Relaxed point defects in Ag2CuPTe4 (I-4)

Each is one defect in a periodic cell, named by the atoms that it adds and removes. Nearby atoms may have rearranged, and its site needn't be the most stable one. Unless it was free, the lattice is the bulk crystal's, which may come from another functional.

One interstitial Mg atom (Ag12Cu6MgP6Te24, charge +2), relaxed in r2SCAN+rVV10:
49
Lattice="-9.4095 3.1365 -5.7329 -3.1365 9.4095 5.7329 3.1365 9.4095 -5.7329" pbc="T T T"
Ag -6.11 12.438 -11.314
Ag -5.783 10.164 -9.229
Te -7.936 7.563 -7.207
Te -7.836 13.867 -7.185
Te -4.535 11.261 -7.075
Cu -6.321 6.25 -5.763
Ag -9.39 15.551 -5.752
Ag -9.363 9.355 -5.732
Ag -3.091 9.37 -5.703
Cu -6.283 12.519 -5.745
Cu -0.012 12.456 -5.677
Ag -3.061 15.641 -5.695
Te 1.191 7.897 -4.488
Te -4.969 7.895 -4.394
Te -7.628 10.91 -4.358
Te -5.006 14.226 -4.385
Te -7.658 17.24 -4.414
Te -7.604 4.695 -4.236
Te -1.427 10.944 -4.235
P -6.289 9.39 -2.881
Ag -9.371 12.585 -2.948
Ag -3.328 12.559 -2.918
P -6.167 3.189 -2.837
Ag -9.436 6.363 -2.839
Ag -3.229 6.401 -2.829
P -0.093 9.41 -2.808
P -6.351 15.65 -2.835
Ag -3.218 18.804 -2.787
Te -1.529 14.218 -1.498
Te -7.75 8.009 -1.369
Te -10.944 10.801 -1.445
Te -4.755 10.751 -1.406
Te -7.849 14.283 -1.379
Te -4.776 16.965 -1.372
Te -4.629 4.515 -1.347
Te -1.534 8.002 -1.334
Te -1.569 1.584 -1.233
Cu -9.366 9.442 -0.062
Cu -3.221 15.455 -0.067
Cu -3.196 9.362 -0.023
Ag -6.257 12.525 -0.015
Te -1.8 4.741 1.376
Te -8.026 11.008 1.408
Te -1.86 10.984 1.393
Te -4.524 7.822 1.471
Te -4.584 14.022 1.536
Mg -1.308 14.372 1.524
P -3.099 6.3 2.843
P -3.286 12.384 2.974

One interstitial Mg atom (Ag12Cu6MgP6Te24), relaxed in r2SCAN+rVV10:
49
Lattice="-9.4095 3.1365 -5.7329 -3.1365 9.4095 5.7329 3.1365 9.4095 -5.7329" pbc="T T T"
Ag -5.989 9.794 -8.741
Te -7.845 7.685 -7.213
Te -7.828 13.864 -7.221
Te -4.514 11.279 -7.051
Cu -6.271 6.32 -5.8
Ag -3.098 9.348 -5.68
Ag -9.372 9.382 -5.731
Cu -0.05 12.44 -5.705
Cu -6.298 12.528 -5.741
Te 1.449 7.851 -4.475
Te -7.581 4.673 -4.367
Te -4.894 14.163 -4.406
Te -7.71 17.319 -4.41
Te -4.931 7.878 -4.318
Te -7.608 10.906 -4.334
Te -1.473 10.975 -4.23
Ag -9.235 12.731 -3.005
P -6.192 3.185 -2.886
Ag -9.376 6.298 -2.922
P -0.084 9.396 -2.857
Ag -3.461 12.378 -2.937
P -6.244 15.679 -2.905
Ag -3.139 6.439 -2.775
P -6.262 9.395 -2.836
Ag -3.208 18.865 -2.848
Te -10.832 10.824 -1.633
Te -1.607 14.174 -1.648
Te -4.613 4.513 -1.42
Te -7.779 7.993 -1.392
Te -7.744 14.367 -1.392
Te -4.732 17.034 -1.413
Te -1.525 8.084 -1.275
Te -1.57 1.596 -1.248
Te -4.808 10.747 -1.232
Ag 0.066 12.514 -0.176
Cu -3.08 15.622 -0.152
Cu -9.404 9.44 -0.112
Ag -12.317 12.434 -0.102
Ag -6.165 6.252 -0.029
Cu -3.149 9.427 0.108
Ag -6.221 12.666 0.096
Te -1.789 4.699 1.337
Te -8.047 11.037 1.347
Te -1.774 11.079 1.409
Mg -1.367 14.285 1.358
Te -4.494 7.801 1.475
Te -4.49 14.215 1.493
P -3.064 6.267 2.834
P -3.267 12.483 2.974

One interstitial Mg atom (Ag12Cu6MgP6Te24, charge +1, atomic moments summing to 0.6 μB), relaxed in r2SCAN+rVV10:
49
Lattice="-9.4095 3.1365 -5.7329 -3.1365 9.4095 5.7329 3.1365 9.4095 -5.7329" pbc="T T T"
Ag -5.776 10.234 -9.297
Te -7.898 7.562 -7.217
Te -7.85 13.868 -7.183
Te -4.544 11.25 -7.098
Cu -6.297 6.237 -5.761
Cu -6.284 12.507 -5.754
Ag -9.353 9.329 -5.743
Ag -3.097 9.355 -5.726
Cu -0.024 12.433 -5.674
Ag -9.207 21.821 -5.635
Te 1.197 7.904 -4.504
Te -4.96 7.887 -4.375
Te -7.62 10.894 -4.363
Te -4.962 14.178 -4.395
Te -7.723 17.299 -4.413
Te -7.605 4.69 -4.241
Te -1.477 10.96 -4.232
Ag -9.302 12.65 -3.004
P -6.28 9.39 -2.862
Ag -3.385 12.498 -2.924
P -6.333 15.621 -2.852
P -6.166 3.188 -2.832
Ag -9.437 6.365 -2.839
Ag -3.218 6.437 -2.796
P -0.119 9.426 -2.809
Ag -3.233 18.803 -2.75
Te -10.898 10.84 -1.554
Te -1.575 14.171 -1.524
Te -4.615 4.513 -1.352
Te -7.772 8.022 -1.358
Te -7.807 14.259 -1.356
Te -4.774 16.931 -1.367
Te -1.531 8.026 -1.291
Te -4.769 10.742 -1.341
Te -1.555 1.576 -1.217
Cu -9.417 9.462 -0.085
Cu -3.203 15.446 -0.066
Ag -6.196 6.241 0.014
Cu -3.205 9.354 0.037
Ag 0.016 12.429 -0.032
Ag -6.25 12.526 0.073
Te -1.812 4.731 1.37
Te -8.049 10.987 1.424
Te -1.862 10.999 1.402
Te -4.542 7.803 1.504
Mg -1.282 14.401 1.496
Te -4.588 14.073 1.561
P -3.105 6.283 2.865
P -3.286 12.403 2.982
